Relaxed crystal structures

MgIn2Br4 (Fd-3m), relaxed in r2SCAN:
{"group": "Fd-3m", "origin": 2, "cell": {"a": 12.677}, "sites": [["Mg", "8a", 0.125, 0.125, 0.125], ["In", "16d", 0.5, 0.5, 0.5], ["Br", "32e", 0.2396, 0.2396, 0.2396]]}

MgIn2Cl4 (Fd-3m), relaxed in r2SCAN:
{"group": "Fd-3m", "origin": 2, "cell": {"a": 12.094}, "sites": [["Mg", "8a", 0.125, 0.125, 0.125], ["In", "16d", 0.5, 0.5, 0.5], ["Cl", "32e", 0.2375, 0.2375, 0.2375]]}

RaIn2O4 (Fd-3m), relaxed in r2SCAN:
{"group": "Fd-3m", "origin": 2, "cell": {"a": 9.754}, "sites": [["Ra", "8a", 0.125, 0.125, 0.125], ["In", "16d", 0.5, 0.5, 0.5], ["O", "32e", 0.2736, 0.2736, 0.2736]]}

BaIn2O4 (Fd-3m), relaxed in PBEsol:
{"group": "Fd-3m", "origin": 2, "cell": {"a": 9.631}, "sites": [["Ba", "8a", 0.125, 0.125, 0.125], ["In", "16d", 0.5, 0.5, 0.5], ["O", "32e", 0.2711, 0.2711, 0.2711]]}
